Relaxed surfaces of BiYO4 (I41/a)

Miller indices refer to the conventional cell with roughly a = 5.3 Å, c = 11.3 Å. A slab's termination, or an adsorbate's site, needn't be the most stable one. Unless it was free, the lattice is the bulk crystal's, which may come from another functional.

A (123) slab (12 Bi, 48 O and 12 Y atoms), relaxed in r2SCAN+rVV10:
72
Lattice="6.7047 0 0 -2.1036 11.6883 0 0 0 30.3163" pbc="T T F"
O 1.217 0.994 8.987
Bi 4.605 5.744 9.23
O 0.533 2.153 9.317
O 4.163 3.674 9.505
O 2.666 5.926 9.921
Y 1.992 3.819 10.184
O 2.177 11.625 10.413
O -1.537 9.922 10.486
Y 5.192 2.113 10.656
Bi 1.882 0.098 10.898
O -0.121 4.002 11.044
O 5.176 6.738 10.958
O 2.729 2.008 11.285
O 2.173 8.615 11.305
Bi 3.351 10.274 11.478
O -0.014 0.623 11.73
Y -0.13 8.398 11.906
Y 3.194 6.669 12.163
O 2.462 4.455 12.263
O 0.354 10.557 12.382
O 0.901 6.562 12.541
O 4.926 2.549 12.822
O 4.502 8.654 12.85
Bi -0.119 4.865 12.903
Bi 2.982 2.848 13.418
O 4.764 5.492 13.472
O 3.029 10.817 13.458
O 2.006 1.144 13.871
Y 6.408 1.133 14.007
O 0.618 3.303 13.99
O 0.273 8.771 14.205
O 2.957 7.177 14.486
Y 0.946 10.977 14.579
Bi 4.211 9.177 14.823
O 4.416 1.131 15.132
O -1.48 10.938 15.115
O 3.076 3.838 15.185
O 0.163 5.719 15.202
Bi 1.178 7.48 15.494
Y 4.443 5.68 15.737
O 2.432 9.48 15.831
O 5.115 7.886 16.112
O 0.169 1.665 16.326
Y 1.084 3.836 16.309
O 5.487 3.825 16.445
O 0.624 11.165 16.844
Bi 4.51 2.12 16.898
O 2.359 5.839 16.858
Bi 0.907 0.103 17.413
O 2.566 2.419 17.494
O 0.887 8.003 17.467
O 4.487 10.095 17.775
O 5.035 6.1 17.934
O 5.03 0.513 18.053
Y 2.195 9.988 18.153
Y -1.186 8.259 18.41
O 0.801 4.345 18.586
Bi 2.038 6.383 18.838
O 4.763 2.961 19.032
O 3.216 8.042 19.011
O 0.908 0.967 19.272
Bi 5.61 4.87 19.418
O 0.212 9.918 19.358
Y 2.3 2.855 19.66
O 0.221 6.735 19.83
O 3.212 5.031 19.904
Y 5.5 1.149 20.132
O 2.723 10.731 20.395
O 3.329 1.294 20.811
O 0.255 2.816 20.999
Bi 0.784 10.913 21.086
O -0.43 3.974 21.329

A (112) slab (8 Bi, 32 O and 8 Y atoms), relaxed in r2SCAN+rVV10:
48
Lattice="6.7047 0 0 0 7.5111 0 0 0 29.2089" pbc="T T F"
O 0.064 4.163 8.647
O 0.147 5.57 8.661
O 4.237 0.614 9.118
Bi 1.896 0.751 9.439
O 4.069 4.855 9.565
Y 4.994 2.795 9.954
Bi 5.234 6.544 9.965
O 2.696 2.581 10.085
Y 1.823 4.619 10.129
O 6.585 0.987 10.457
O 2.27 6.706 10.772
O 6.42 4.403 11.11
O 5 6.722 11.99
O 4.773 2.525 12.108
O 2.197 4.433 12.343
O 1.947 1.137 12.659
Y 6.382 0.943 12.933
Y 2.933 6.583 12.974
Bi 3.037 2.76 13.149
Bi 6.282 4.681 13.124
O 0.602 6.391 13.517
O 0.273 2.952 13.884
O 4.384 4.761 13.88
O 4.286 0.817 14.05
O 2.812 2.938 15.159
O 0.12 0.803 15.325
O 2.715 6.505 15.329
O 6.496 4.876 15.691
Bi 4.062 0.996 16.06
Bi 0.817 6.585 16.085
Y 4.166 4.683 16.235
Y 0.717 2.812 16.275
O 5.151 2.619 16.55
O 4.902 6.833 16.866
O 2.326 1.231 17.101
O 2.098 4.544 17.219
O 0.679 6.864 18.099
O 4.829 4.561 18.437
O 0.513 2.769 18.752
O 4.403 1.175 19.124
Y 5.275 6.648 19.08
Bi 1.865 4.722 19.244
Y 2.105 0.961 19.255
O 3.029 6.412 19.644
Bi 5.203 3.005 19.77
O 2.862 3.141 20.091
O 0.246 5.697 20.548
O 0.33 7.104 20.562

A (001) slab (4 Bi, 16 O and 4 Y atoms), relaxed in r2SCAN+rVV10:
24
Lattice="5.3111 0 0 0 5.3111 0 0 0 25.7608" pbc="T T F"
O 1.187 0.019 7.68
O 4.124 2.637 7.68
Bi 0 1.328 8.609
Y 2.656 3.983 8.771
O 3.954 0.246 9.676
O 1.357 2.409 9.676
O 3.923 2.937 10.474
O 1.388 5.03 10.474
Y 2.656 1.328 11.471
Bi 0 3.983 11.499
O 4.241 0.048 12.524
O 1.07 2.608 12.524
O 1.586 0.048 13.237
O 3.725 2.608 13.237
Y 0 1.328 14.29
Bi 2.656 3.983 14.262
O 1.267 2.937 15.287
O 4.044 5.03 15.287
O 1.298 0.246 16.085
O 4.013 2.409 16.085
Y 0 3.983 16.99
Bi 2.656 1.328 17.152
O 3.842 0.019 18.081
O 1.469 2.637 18.081
